Relaxed surfaces of GdTiO3 (Pnma)

Miller indices refer to the conventional cell with roughly a = 5.7 Å, b = 7.7 Å, c = 5.4 Å. A slab's termination, or an adsorbate's site, needn't be the most stable one. Unless it was free, the lattice is the bulk crystal's, which may come from another functional.

A (100) slab with CO added as an adsorbate (1 C, 16 Gd, 49 O and 16 Ti atoms, net moment 100 μB), relaxed in r2SCAN+U with the first 24 atoms held:
82
Lattice="5.3903 7.6578 0 -5.3903 7.6578 0 0 0 26.2072" pbc="T T F"
O 0.907 4.005 6.653
O -4.484 7.48 6.654
O 0.905 7.483 6.652
O 0.906 11.661 6.654
O -2.1 5.743 7.186
O 3.289 5.743 7.186
Gd 0.047 1.913 7.271
Gd 0.047 9.572 7.273
Ti 2.545 3.969 7.543
Ti -2.844 7.516 7.544
Ti 2.545 7.516 7.541
Ti 2.546 11.627 7.544
O -3.214 9.572 7.76
O 2.176 9.571 7.759
Gd 0.013 5.744 7.876
Gd 0.013 13.401 7.875
O -1.061 3.424 8.644
O -1.061 8.061 8.644
O 4.329 8.062 8.644
O -1.062 11.082 8.645
O 1.724 7.257 9.349
O 1.723 11.886 9.35
O 1.721 4.226 9.351
O -3.667 7.258 9.351
Gd -2.509 9.585 9.974
Gd 2.881 9.555 9.974
O -0.596 5.765 10.178
O -0.591 13.402 10.168
Ti 0.027 3.831 10.393
Ti -5.364 7.654 10.416
Ti 0.022 7.654 10.4
Ti 0.022 11.494 10.407
O 0.646 1.904 10.561
O 0.624 9.568 10.57
Gd -2.796 5.734 10.847
Gd 2.628 5.748 10.873
O -1.583 3.418 11.512
O 3.789 8.067 11.548
O -1.641 8.11 11.576
O -1.598 11.094 11.551
O 1.12 4.209 12.145
O 1.09 7.255 12.13
O -4.281 7.243 12.182
O 1.113 11.884 12.177
Gd -0.048 1.928 12.854
Gd -0.05 9.617 12.875
O -2.098 5.818 13.029
O 3.331 5.763 13.156
Ti -2.605 3.809 13.31
Ti -2.625 7.679 13.318
Ti 2.682 7.659 13.338
Ti -2.663 11.479 13.346
O 2.127 9.532 13.544
O -3.263 9.576 13.542
Gd 0.188 5.738 13.592
Gd 0.209 13.335 13.742
O -1.009 3.387 14.318
O -1.117 8.18 14.28
O -0.924 11.213 14.345
O 4.441 8.049 14.382
O -3.698 7.239 14.899
O 1.544 7.141 15.021
O 1.668 11.842 15.016
O 1.553 4.307 15.081
O -0.911 5.779 15.487
Gd -2.6 9.474 15.939
Gd 2.761 9.706 15.864
Ti 5.241 7.817 16.049
Ti -0.036 11.222 16.174
O -0.116 13.51 16.184
O 0.613 1.786 16.425
Ti -0.03 4.236 16.381
Ti -0.014 7.243 16.414
O 0.595 9.473 16.425
Gd -2.853 5.735 16.542
Gd 2.808 5.699 16.512
O 3.678 7.898 16.936
O -1.724 3.775 17.037
O -1.855 7.709 17.019
O -1.664 11.262 16.995
C 0.634 5.866 17.564
O 1.164 4.692 17.944

A (100) slab with CO added as an adsorbate (1 C, 16 Gd, 49 O and 16 Ti atoms, net moment 98 μB), relaxed in r2SCAN+U with the first 24 atoms held:
82
Lattice="5.3903 7.6578 0 -5.3903 7.6578 0 0 0 26.2072" pbc="T T F"
O 0.907 4.005 6.653
O -4.484 7.48 6.654
O 0.905 7.483 6.652
O 0.906 11.661 6.654
O -2.1 5.743 7.186
O 3.289 5.743 7.186
Gd 0.047 1.913 7.271
Gd 0.047 9.572 7.273
Ti 2.545 3.969 7.543
Ti -2.844 7.516 7.544
Ti 2.545 7.516 7.541
Ti 2.546 11.627 7.544
O -3.214 9.572 7.76
O 2.176 9.571 7.759
Gd 0.013 5.744 7.876
Gd 0.013 13.401 7.875
O -1.061 3.424 8.644
O -1.061 8.061 8.644
O 4.329 8.062 8.644
O -1.062 11.082 8.645
O 1.724 7.257 9.349
O 1.723 11.886 9.35
O 1.721 4.226 9.351
O -3.667 7.258 9.351
Gd -2.513 9.575 9.969
Gd 2.884 9.568 9.971
O -0.6 5.726 10.173
O -0.594 13.397 10.165
Ti 0.022 3.834 10.404
Ti -5.371 7.646 10.405
Ti 0.025 7.649 10.401
Ti 0.032 11.493 10.403
O 0.62 1.917 10.562
O 0.645 9.574 10.561
Gd 2.619 5.737 10.869
Gd -2.791 5.757 10.864
O -1.593 8.068 11.533
O 3.788 8.058 11.532
O -1.596 11.067 11.53
O -1.633 3.397 11.58
O 1.097 4.206 12.144
O -4.287 7.255 12.176
O 1.093 7.251 12.155
O 1.139 11.906 12.164
Gd -0.067 9.577 12.839
Gd -0.066 1.879 12.858
O -2.072 5.694 13.078
O 3.309 5.73 13.128
Ti -2.649 3.816 13.335
Ti -2.655 7.663 13.318
Ti 2.707 7.65 13.31
Ti -2.666 11.465 13.31
O -3.28 9.572 13.536
O 2.13 9.592 13.514
Gd 0.2 5.691 13.666
Gd 0.153 13.418 13.754
O -1.085 3.353 14.311
O 4.422 7.987 14.347
O -0.933 11.14 14.31
O -0.977 8.099 14.382
O 1.699 11.92 14.888
O 1.573 4.219 15.032
O 1.573 7.183 15.007
O -3.742 7.269 15.029
O -0.74 5.765 15.68
Gd 2.795 9.541 15.862
Gd -2.78 9.587 15.855
O -0.352 13.349 16.03
Ti -0.139 7.686 16.145
Ti -0.139 11.293 16.131
Ti 5.267 7.784 16.192
Ti -0.087 3.939 16.399
O 0.585 9.493 16.372
O 0.486 1.927 16.489
Gd -2.763 5.731 16.485
Gd 2.719 5.709 16.505
O -1.923 3.664 16.965
O -1.76 7.848 16.967
O 3.627 7.81 17.038
O -1.745 11.23 17.012
O 0.746 6.539 17.647
C 0.56 5.256 17.659

A (100) slab with CO added as an adsorbate (1 C, 16 Gd, 49 O and 16 Ti atoms, net moment 100 μB), relaxed in r2SCAN+U with the first 24 atoms held:
82
Lattice="5.3903 7.6578 0 -5.3903 7.6578 0 0 0 26.2072" pbc="T T F"
O 0.907 4.005 6.653
O -4.484 7.48 6.654
O 0.905 7.483 6.652
O 0.906 11.661 6.654
O -2.1 5.743 7.186
O 3.289 5.743 7.186
Gd 0.047 1.913 7.271
Gd 0.047 9.572 7.273
Ti 2.545 3.969 7.543
Ti -2.844 7.516 7.544
Ti 2.545 7.516 7.541
Ti 2.546 11.627 7.544
O -3.214 9.572 7.76
O 2.176 9.571 7.759
Gd 0.013 5.744 7.876
Gd 0.013 13.401 7.875
O -1.061 3.424 8.644
O -1.061 8.061 8.644
O 4.329 8.062 8.644
O -1.062 11.082 8.645
O 1.724 7.257 9.349
O 1.723 11.886 9.35
O 1.721 4.226 9.351
O -3.667 7.258 9.351
Gd -2.508 9.581 9.975
Gd 2.885 9.562 9.976
O -0.59 5.743 10.188
O -0.588 13.397 10.166
Ti 0.029 3.831 10.406
Ti -5.362 7.65 10.409
Ti 0.027 7.654 10.403
Ti 0.028 11.493 10.408
O 0.632 1.917 10.565
O 0.632 9.569 10.561
Gd -2.802 5.742 10.845
Gd 2.629 5.744 10.87
O 3.803 8.06 11.537
O -1.589 11.075 11.544
O -1.623 3.411 11.563
O -1.63 8.071 11.554
O 1.116 4.204 12.146
O 1.119 7.287 12.139
O -4.257 7.25 12.162
O 1.141 11.891 12.166
Gd -0.038 1.873 12.87
Gd -0.017 9.611 12.867
O -2.093 5.744 13.027
O 3.319 5.734 13.125
Ti -2.607 3.816 13.344
Ti -2.615 7.682 13.33
Ti 2.726 7.656 13.346
Ti -2.656 11.472 13.337
O -3.237 9.555 13.527
O 2.181 9.596 13.528
Gd 0.22 5.75 13.599
Gd 0.166 13.395 13.747
O -1.077 8.149 14.244
O -1.055 3.366 14.27
O 4.469 7.965 14.333
O -0.903 11.182 14.321
O -3.653 7.248 14.878
O 1.752 11.888 14.893
O 1.583 7.171 15.016
O 1.558 4.32 15.059
O -0.878 5.771 15.488
Gd -2.6 9.503 15.948
Gd 2.834 9.611 15.929
Ti -0.026 11.243 16.142
O -0.149 13.397 16.079
Ti -0.057 0.2 16.154
O 0.591 1.943 16.379
Ti 0.005 4.224 16.409
Ti 0.012 7.242 16.411
O 0.652 9.503 16.392
Gd 2.857 5.711 16.525
Gd -2.842 5.773 16.53
O -1.719 3.778 17.008
O -1.818 7.729 17.001
O 3.692 7.843 17.023
O -1.641 11.243 17.002
C 0.659 5.874 17.566
O 1.187 4.701 17.958

A (100) slab with CO added as an adsorbate (1 C, 16 Gd, 49 O and 16 Ti atoms, net moment 100 μB), relaxed in r2SCAN+U with the first 24 atoms held:
82
Lattice="5.3903 7.6578 0 -5.3903 7.6578 0 0 0 26.2072" pbc="T T F"
O 0.907 4.005 6.653
O -4.484 7.48 6.654
O 0.905 7.483 6.652
O 0.906 11.661 6.654
O -2.1 5.743 7.186
O 3.289 5.743 7.186
Gd 0.047 1.913 7.271
Gd 0.047 9.572 7.273
Ti 2.545 3.969 7.543
Ti -2.844 7.516 7.544
Ti 2.545 7.516 7.541
Ti 2.546 11.627 7.544
O -3.214 9.572 7.76
O 2.176 9.571 7.759
Gd 0.013 5.744 7.876
Gd 0.013 13.401 7.875
O -1.061 3.424 8.644
O -1.061 8.061 8.644
O 4.329 8.062 8.644
O -1.062 11.082 8.645
O 1.724 7.257 9.349
O 1.723 11.886 9.35
O 1.721 4.226 9.351
O -3.667 7.258 9.351
Gd -2.521 9.583 9.973
Gd 2.893 9.558 9.975
O -0.588 5.747 10.174
O -0.591 13.41 10.172
Ti 0.017 3.832 10.391
Ti -5.369 7.651 10.424
Ti 0.026 7.664 10.38
Ti 0.027 11.49 10.415
O 0.618 1.902 10.573
O 0.654 9.578 10.558
Gd -2.785 5.745 10.857
Gd 2.628 5.735 10.863
O -1.602 3.405 11.527
O -1.576 8.097 11.51
O -1.612 11.087 11.545
O 3.757 8.052 11.592
O 1.089 4.241 12.122
O -4.299 7.264 12.18
O 1.163 7.267 12.159
O 1.074 11.882 12.201
Gd -0.04 9.568 12.848
Gd -0.097 1.933 12.883
O -2.091 5.749 13.006
O 3.318 5.744 13.143
Ti -2.643 3.82 13.308
Ti 2.676 3.83 13.327
Ti -2.636 7.716 13.299
Ti 2.672 7.648 13.403
Gd 0.108 5.73 13.547
O 2.18 9.504 13.541
O -3.314 9.657 13.551
Gd 0.214 13.449 13.746
O 4.368 7.969 14.331
O -1.049 8.167 14.287
O -1.03 3.399 14.352
O -0.942 11.119 14.356
O 1.615 7.174 14.903
O -3.779 7.31 14.993
O 1.648 11.876 15.035
O 1.533 4.381 15.063
O -0.932 5.819 15.479
Gd -2.697 9.462 15.888
Gd 2.848 9.766 15.915
Ti -0.099 11.279 16.009
Ti -0.111 0.236 16.172
O -0.178 13.32 16.169
O 0.498 1.974 16.403
Ti -0.047 4.275 16.374
Ti -0.054 7.298 16.369
O 0.636 9.603 16.371
Gd 2.828 5.715 16.512
Gd -2.882 5.848 16.546
O -1.649 11.209 16.926
O -1.829 7.777 17.025
O 3.622 7.866 16.973
O -1.748 3.868 17.072
C 0.628 5.94 17.527
O 1.156 4.768 17.924

A (100) slab with CO added as an adsorbate (1 C, 16 Gd, 49 O and 16 Ti atoms, net moment 96 μB), relaxed in r2SCAN+U with the first 24 atoms held:
82
Lattice="5.3903 7.6578 0 -5.3903 7.6578 0 0 0 26.2072" pbc="T T F"
O 0.907 4.005 6.653
O -4.484 7.48 6.654
O 0.905 7.483 6.652
O 0.906 11.661 6.654
O -2.1 5.743 7.186
O 3.289 5.743 7.186
Gd 0.047 1.913 7.271
Gd 0.047 9.572 7.273
Ti 2.545 3.969 7.543
Ti -2.844 7.516 7.544
Ti 2.545 7.516 7.541
Ti 2.546 11.627 7.544
O -3.214 9.572 7.76
O 2.176 9.571 7.759
Gd 0.013 5.744 7.876
Gd 0.013 13.401 7.875
O -1.061 3.424 8.644
O -1.061 8.061 8.644
O 4.329 8.062 8.644
O -1.062 11.082 8.645
O 1.724 7.257 9.349
O 1.723 11.886 9.35
O 1.721 4.226 9.351
O -3.667 7.258 9.351
Gd -2.52 9.567 9.963
Gd 2.89 9.575 9.965
O -0.606 5.741 10.167
O -0.603 13.406 10.16
Ti 0.022 3.834 10.406
Ti -5.369 7.648 10.405
Ti 0.022 7.642 10.401
Ti 0.024 11.502 10.39
O 0.643 9.57 10.546
O 0.629 1.909 10.574
Gd -2.78 5.738 10.882
Gd 2.611 5.75 10.878
O -1.611 3.428 11.546
O -1.613 8.073 11.532
O 3.776 8.076 11.542
O -1.599 11.067 11.514
O 1.104 4.234 12.159
O -4.32 7.238 12.171
O 1.072 7.241 12.185
O 1.088 11.895 12.178
Gd -0.044 9.595 12.79
Gd -0.114 1.896 12.866
O 3.327 5.735 13.121
O -2.055 5.779 13.166
Ti -2.678 3.829 13.337
Ti -2.702 7.667 13.292
Ti 2.731 7.668 13.32
Ti -2.646 11.455 13.287
O -3.302 9.551 13.52
O 2.106 9.582 13.554
Gd 0.213 5.671 13.711
Gd 0.17 13.409 13.747
O -0.954 3.508 14.342
O -0.969 11.064 14.315
O -0.972 8.128 14.367
O 4.372 8.086 14.395
O 1.649 4.2 15.036
O 1.596 7.204 15.042
O -3.775 7.239 15.071
O 1.625 11.908 15.093
Gd -2.787 9.59 15.832
Gd 2.818 9.502 15.853
O -0.581 13.335 15.876
O -0.38 5.827 16.04
Ti -0.15 7.8 15.98
Ti -0.132 11.29 16.111
Ti -0.135 3.705 16.175
O 0.473 1.937 16.431
Ti 5.337 7.602 16.376
O 0.647 9.472 16.436
Gd 2.735 5.69 16.457
Gd -2.627 5.764 16.502
O -1.673 7.917 16.948
O -1.776 3.68 17.027
O 3.541 7.76 17.037
O -1.77 11.252 17.017
C -4.485 6.863 18.013
O -3.792 6.145 18.676

A (100) slab (16 Gd, 48 O and 16 Ti atoms, net moment 96 μB), relaxed in r2SCAN+U with the first 24 atoms held:
80
Lattice="5.3903 7.6578 0 -5.3903 7.6578 0 0 0 26.2072" pbc="T T F"
O 0.907 4.005 6.653
O -4.484 7.48 6.654
O 0.905 7.483 6.652
O 0.906 11.661 6.654
O -2.1 5.743 7.186
O 3.289 5.743 7.186
Gd 0.047 1.913 7.271
Gd 0.047 9.572 7.273
Ti 2.545 3.969 7.543
Ti -2.844 7.516 7.544
Ti 2.545 7.516 7.541
Ti 2.546 11.627 7.544
O -3.214 9.572 7.76
O 2.176 9.571 7.759
Gd 0.013 5.744 7.876
Gd 0.013 13.401 7.875
O -1.061 3.424 8.644
O -1.061 8.061 8.644
O 4.329 8.062 8.644
O -1.062 11.082 8.645
O 1.724 7.257 9.349
O 1.723 11.886 9.35
O 1.721 4.226 9.351
O -3.667 7.258 9.351
Gd -2.52 9.567 9.963
Gd 2.89 9.575 9.963
O -0.606 5.742 10.167
O -0.605 13.405 10.16
Ti 0.022 3.835 10.403
Ti -5.369 7.647 10.405
Ti 0.022 7.643 10.401
Ti 0.025 11.503 10.39
O 0.644 9.57 10.547
O 0.629 1.909 10.571
Gd -2.781 5.739 10.885
Gd 2.612 5.749 10.88
O -1.61 3.428 11.542
O -1.613 8.074 11.532
O 3.773 8.075 11.538
O -1.6 11.067 11.515
O 1.102 4.228 12.158
O -4.319 7.236 12.171
O 1.072 7.24 12.192
O 1.09 11.899 12.176
Gd -0.045 9.6 12.791
Gd -0.109 1.908 12.857
O 3.321 5.727 13.127
O -2.049 5.783 13.169
Ti -2.677 3.825 13.337
Ti -2.698 7.669 13.289
Ti 2.727 7.674 13.318
Ti -2.646 11.453 13.292
O -3.299 9.554 13.528
O 2.096 9.584 13.569
Gd 0.218 5.665 13.713
Gd 0.161 13.4 13.75
O -0.958 3.503 14.344
O -0.958 11.07 14.318
O -0.968 8.135 14.373
O 4.367 8.089 14.367
O 1.648 4.203 15.042
O -3.761 7.243 15.063
O 1.604 7.207 15.067
O 1.627 11.914 15.07
Gd 2.825 9.486 15.868
Gd -2.804 9.589 15.852
O -0.557 13.302 15.915
O -0.413 5.829 16.016
Ti -0.152 7.799 15.984
Ti -0.132 11.276 16.121
Ti -0.149 3.721 16.188
Ti 5.306 7.62 16.302
O 0.461 1.966 16.441
Gd -2.658 5.773 16.449
Gd 2.749 5.666 16.468
O 0.653 9.476 16.455
O -1.806 3.697 17.036
O -1.677 7.901 16.961
O -1.771 11.229 17.033
O 3.564 7.726 17.085

A (100) slab with H2O added as an adsorbate (16 Gd, 2 H, 49 O and 16 Ti atoms, net moment 96 μB), relaxed in r2SCAN+U with the first 24 atoms held:
83
Lattice="5.3903 7.6578 0 -5.3903 7.6578 0 0 0 26.2072" pbc="T T F"
O 0.907 4.005 6.653
O -4.484 7.48 6.654
O 0.905 7.483 6.652
O 0.906 11.661 6.654
O -2.1 5.743 7.186
O 3.289 5.743 7.186
Gd 0.047 1.913 7.271
Gd 0.047 9.572 7.273
Ti 2.545 3.969 7.543
Ti -2.844 7.516 7.544
Ti 2.545 7.516 7.541
Ti 2.546 11.627 7.544
O -3.214 9.572 7.76
O 2.176 9.571 7.759
Gd 0.013 5.744 7.876
Gd 0.013 13.401 7.875
O -1.061 3.424 8.644
O -1.061 8.061 8.644
O 4.329 8.062 8.644
O -1.062 11.082 8.645
O 1.724 7.257 9.349
O 1.723 11.886 9.35
O 1.721 4.226 9.351
O -3.667 7.258 9.351
Gd -2.518 9.566 9.964
Gd 2.885 9.576 9.963
O -0.607 5.74 10.161
O -0.601 13.403 10.163
Ti 0.021 3.839 10.402
Ti -5.368 7.65 10.405
Ti 0.021 7.642 10.401
Ti 0.024 11.495 10.397
O 0.629 1.915 10.569
O 0.639 9.565 10.557
Gd -2.781 5.739 10.882
Gd 2.61 5.752 10.874
O -1.614 3.423 11.543
O -1.611 8.061 11.534
O 3.78 8.081 11.538
O -1.607 11.063 11.517
O 1.081 4.261 12.167
O -4.311 7.238 12.174
O 1.072 7.238 12.192
O 1.085 11.894 12.171
Gd -0.068 9.55 12.819
Gd -0.124 1.919 12.855
O 3.345 5.729 13.114
O -2.059 5.752 13.157
Ti -2.682 3.816 13.327
Ti -2.689 7.667 13.298
Ti 2.733 7.664 13.311
Ti -2.663 11.47 13.262
O -3.322 9.573 13.48
O 2.094 9.579 13.564
Gd 0.182 5.699 13.744
Gd 0.176 13.39 13.722
O -0.989 11.042 14.326
O -0.967 3.497 14.379
O -1.025 8.111 14.398
O 4.373 8.109 14.393
O 1.634 4.203 15.043
O 1.64 7.188 15.01
O -3.754 7.258 15.077
O 1.624 11.897 15.074
Gd -2.769 9.643 15.739
Gd 2.844 9.501 15.847
O -0.559 13.299 15.862
O -0.436 5.841 16.121
Ti -0.03 7.772 16.069
Ti -0.131 11.268 16.122
Ti -0.141 3.702 16.212
Ti 5.332 7.599 16.3
Gd 2.763 5.674 16.433
O 0.523 1.95 16.477
Gd -2.729 5.709 16.492
O 0.69 9.514 16.521
O -1.774 11.234 17.041
O -1.798 3.661 17.069
O 3.584 7.725 17.051
O -1.789 8.018 17.177
O -4.309 6.701 17.823
H -1.678 8.319 18.083
H -4.136 7.248 18.592

A (100) slab (16 Gd, 48 O and 16 Ti atoms, net moment 96 μB), relaxed in r2SCAN+U with the first 24 atoms held:
80
Lattice="5.3903 7.6578 0 -5.3903 7.6578 0 0 0 26.2072" pbc="T T F"
O 0.907 4.005 6.653
O -4.484 7.48 6.654
O 0.905 7.483 6.652
O 0.906 11.661 6.654
O -2.1 5.743 7.186
O 3.289 5.743 7.186
Gd 0.047 1.913 7.271
Gd 0.047 9.572 7.273
Ti 2.545 3.969 7.543
Ti -2.844 7.516 7.544
Ti 2.545 7.516 7.541
Ti 2.546 11.627 7.544
O -3.214 9.572 7.76
O 2.176 9.571 7.759
Gd 0.013 5.744 7.876
Gd 0.013 13.401 7.875
O -1.061 3.424 8.644
O -1.061 8.061 8.644
O 4.329 8.062 8.644
O -1.062 11.082 8.645
O 1.724 7.257 9.349
O 1.723 11.886 9.35
O 1.721 4.226 9.351
O -3.667 7.258 9.351
Gd -2.511 9.572 9.963
Gd 2.881 9.571 9.962
O -0.605 5.743 10.163
O -0.605 13.401 10.163
Ti 0.023 3.84 10.402
Ti -5.367 7.645 10.402
Ti 0.023 7.645 10.402
Ti 0.023 11.499 10.402
O 0.636 1.913 10.564
O 0.636 9.571 10.563
Gd -2.781 5.743 10.881
Gd 2.609 5.742 10.88
O -1.611 3.415 11.533
O -1.61 8.071 11.533
O 3.78 8.071 11.532
O -1.61 11.072 11.533
O 1.084 4.243 12.174
O -4.306 7.243 12.175
O 1.085 7.244 12.174
O 1.084 11.901 12.174
Gd -0.087 1.914 12.827
Gd -0.086 9.572 12.827
O -2.06 5.743 13.147
O 3.329 5.742 13.146
Ti -2.672 3.815 13.306
Ti -2.673 7.67 13.305
Ti 2.718 7.67 13.305
Ti -2.672 11.473 13.305
O -3.301 9.572 13.544
O 2.09 9.573 13.544
Gd 0.186 5.742 13.744
Gd 0.185 13.4 13.744
O -0.972 3.429 14.357
O -0.973 8.059 14.358
O 4.417 8.057 14.358
O -0.972 11.088 14.357
O 1.633 4.232 15.063
O -3.758 7.254 15.062
O 1.633 7.253 15.062
O 1.633 11.889 15.063
Gd -2.68 9.569 15.832
Gd 2.71 9.569 15.832
O -0.514 5.742 15.948
O -0.515 13.4 15.947
Ti -0.146 3.687 16.164
Ti -0.148 7.798 16.164
Ti 5.243 7.798 16.164
Ti -0.147 11.344 16.163
Gd -2.644 5.741 16.429
Gd 2.746 5.741 16.43
O 0.596 1.913 16.524
O 0.597 9.571 16.524
O -1.788 3.653 17.052
O -1.79 7.831 17.052
O 3.601 7.831 17.053
O -1.788 11.31 17.052
